Relaxed crystal structures

NaSc(SO4)2 (C2/m), relaxed in r2SCAN:
{"group": "C2/m", "cell": {"a": 8.26, "b": 5.308, "c": 7.166, "beta": 89.92}, "sites": [["Na", "2c", 0, 0, 0.5], ["Sc", "2a", 0, 0, 0], ["S", "4i", 0.3555, 0, 0.2319], ["O", "4i", 0.2399, 0, 0.0737], ["O", "4i", 0.2771, 0, 0.4113], ["O", "8j", 0.4607, 0.2277, 0.2106]]}

ScPO4 (Cmcm), relaxed in r2SCAN:
{"group": "Cmcm", "cell": {"a": 5.293, "b": 8, "c": 6.677}, "sites": [["Sc", "4a", 0, 0, 0], ["P", "4c", 0, 0.3526, 0.25], ["O", "8f", 0, 0.2488, 0.0604], ["O", "8g", 0.241, 0.4661, 0.25]]}

ScPO4 (I41/a), relaxed in r2SCAN:
{"group": "I4_1/a", "origin": 2, "cell": {"a": 4.637, "c": 10.696}, "sites": [["Sc", "4b", 0, 0.25, 0.625], ["P", "4a", 0, 0.25, 0.125], ["O", "16f", 0.1425, 0.0015, 0.1998]]}

LiScP2O7 (C2), relaxed in r2SCAN:
{"group": "C2", "cell": {"a": 6.622, "b": 8.363, "c": 4.603, "beta": 103.3}, "sites": [["Sc", "2b", 0, 0.31, 0.5], ["Li", "2b", 0, 0.6879, 0.5], ["P", "4c", 0.2073, -0.0229, 0.9119], ["O", "2a", 0, 0.9171, 0], ["O", "4c", 0.3677, 0.9926, 0.2062], ["O", "4c", 0.1723, 0.1364, 0.7538], ["O", "4c", 0.2468, 0.8427, 0.7075]]}

ScAl(PO4)2 (I-4m2), relaxed in r2SCAN:
{"group": "I-4m2", "cell": {"a": 6.376, "c": 5.735}, "sites": [["Sc", "2a", 0, 0, 0], ["Al", "2c", 0, 0.5, 0.25], ["P", "2b", 0, 0, 0.5], ["P", "2d", 0, 0.5, 0.75], ["O", "8i", 0, 0.1891, 0.3316], ["O", "8i", 0, 0.3193, 0.9255]]}

ScPSO7 (P1), relaxed in r2SCAN:
{"group": "P1", "cell": {"a": 5.271, "b": 5.282, "c": 4.712, "alpha": 96.98, "beta": 98.05, "gamma": 100.83}, "sites": [["Sc", "1a", 0.69, 0.31, 0.5], ["P", "1a", 0.2434, 0.1701, 0.9066], ["S", "1a", 0.8583, 0.7758, 0.0821], ["O", "1a", 0.1316, 0.8802, 0.0001], ["O", "1a", 0.3847, 0.3343, 0.188], ["O", "1a", 0.0087, 0.2619, 0.7694], ["O", "1a", 0.4223, 0.1053, 0.6975], ["O", "1a", 0.6899, 0.6452, 0.8116], ["O", "1a", 0.76, 0.9955, 0.2079], ["O", "1a", 0.9126, 0.6017, 0.2882]]}
